Relaxed structures: I222 Ag2BaSnS4(001) on Fm-3m Tl2PtCl6(100)

1 cell of Ag2BaSnS4(001) on 1 of Tl2PtCl6(100), with [010] along [011]; the film is strained by +0.2% and −4.1% in the plane and +2.4% along its normal. The learned potential PET-MAD placed the film on the substrate, for up to three pairs of terminations. DFT then relaxed up to 6 Å on each side of the interface, with the rest of the substrate held and the rest of the film rigid, and the same atoms of each slab alone.

The interface (12 Ag, 6 Ba, 24 Cl, 4 Pt, 24 S, 6 Sn and 8 Tl atoms), relaxed in r2SCAN+rVV10:
84
Lattice="6.8572 0 0 0 6.8572 0 0 0 60.48" pbc="T T F"
Cl 3.421 3.421 7.937
Tl 3.414 6.856 8.264
Cl 1.784 1.765 10.299
Cl 5.074 1.772 10.286
Pt 3.425 3.422 10.274
Cl 1.772 5.069 10.294
Cl 5.062 5.084 10.29
Cl 3.431 3.424 12.614
Tl 0.006 3.426 12.719
Tl 3.431 6.853 12.786
Cl 6.855 6.856 12.863
Pt 0 0 15.199
Cl 1.646 1.646 15.199
Cl 5.212 1.646 15.199
Cl 1.646 5.212 15.199
Cl 5.212 5.212 15.199
Cl 0 0 17.526
Tl 3.429 0 17.624
Tl 0 3.429 17.624
Cl 3.429 3.429 17.721
Cl 1.783 1.783 20.048
Cl 5.074 1.783 20.048
Pt 3.429 3.429 20.048
Cl 1.783 5.074 20.048
Cl 5.074 5.074 20.048
Cl 3.426 3.428 22.376
Tl 0 3.424 22.473
Tl 3.422 6.856 22.513
Cl 0 6.852 22.616
Cl 1.642 1.636 24.911
Cl 5.193 1.638 24.907
Cl 1.641 5.211 24.926
Cl 5.192 5.212 24.892
Pt 6.845 6.853 24.925
Tl 6.835 3.422 26.947
Cl 6.825 6.853 27.275
S 2.053 1.944 29.003
S 4.747 4.883 29.002
Ag 3.401 6.843 28.955
Sn 3.402 3.412 30.316
Ba 6.832 6.838 30.499
S 4.792 2.059 31.755
S 2.014 4.761 31.76
Ag 3.403 6.839 32.058
Ag 6.831 3.409 32.919
S 1.366 1.352 33.177
S 5.439 5.466 33.177
Ba 3.403 3.407 34.549
Sn 6.831 6.838 34.551
S 5.454 1.361 35.941
S 1.351 5.456 35.94
Ag 6.832 3.408 36.106
Ag 3.404 6.834 37.136
S 2.03 2.031 37.301
S 4.781 4.78 37.3
Sn 3.403 3.409 38.693
Ba 6.832 6.836 38.691
S 4.78 2.027 40.082
S 2.025 4.789 40.083
Ag 3.404 6.837 40.248
Ag 6.832 3.405 41.278
S 1.352 1.352 41.442
S 5.458 5.46 41.443
Ba 3.403 3.407 42.833
Sn 6.831 6.838 42.835
S 5.454 1.361 44.225
S 1.351 5.456 44.223
Ag 6.832 3.408 44.389
Ag 3.404 6.834 45.42
S 2.03 2.031 45.585
S 4.781 4.78 45.584
Sn 3.403 3.409 46.977
Ba 6.832 6.836 46.975
S 4.803 2.037 48.337
S 1.996 4.774 48.338
Ag 3.389 6.843 48.742
Ag 6.826 3.405 49.4
S 1.351 1.302 49.802
S 5.449 5.512 49.782
Ba 3.398 3.412 50.962
Sn 6.82 6.83 51.283
S 5.436 1.472 52.546
Ag 6.814 3.397 52.457
S 1.338 5.323 52.544

The strained slab of I222 Ag2BaSnS4(001) alone (12 Ag, 6 Ba, 24 S and 6 Sn atoms), relaxed in r2SCAN+rVV10:
48
Lattice="6.8572 0 0 0 6.8572 0 0 0 38.4" pbc="T T F"
S 2.005 1.92 7.417
S 4.764 4.927 7.42
Ag 3.386 6.852 7.509
Sn 3.395 3.412 8.68
Ba 6.83 6.826 9.004
S 4.784 2.086 10.159
S 2.024 4.73 10.181
Ag 3.402 6.844 10.572
Ag 6.83 3.403 11.234
S 1.375 1.343 11.63
S 5.425 5.464 11.628
Ba 3.403 3.398 12.986
Sn 6.831 6.828 12.988
S 5.454 1.351 14.378
S 1.351 5.447 14.377
Ag 6.832 3.399 14.543
Ag 3.403 6.824 15.573
S 2.03 2.021 15.738
S 4.781 4.771 15.737
Sn 3.402 3.4 17.13
Ba 6.832 6.827 17.128
S 4.78 2.018 18.518
S 2.025 4.78 18.52
Ag 3.404 6.827 18.684
Ag 6.832 3.395 19.715
S 1.352 1.342 19.879
S 5.458 5.45 19.88
Ba 3.403 3.398 21.27
Sn 6.831 6.828 21.272
S 5.454 1.351 22.662
S 1.351 5.447 22.66
Ag 6.832 3.399 22.826
Ag 3.403 6.824 23.857
S 2.03 2.021 24.022
S 4.781 4.771 24.021
Sn 3.402 3.4 25.414
Ba 6.832 6.827 25.411
S 4.803 2.028 26.774
S 1.995 4.764 26.775
Ag 3.389 6.833 27.178
Ag 6.826 3.396 27.836
S 1.351 1.292 28.238
S 5.449 5.503 28.219
Ba 3.398 3.403 29.399
Sn 6.82 6.821 29.719
Ag 6.813 3.388 30.893
S 5.436 1.462 30.983
S 1.337 5.313 30.98
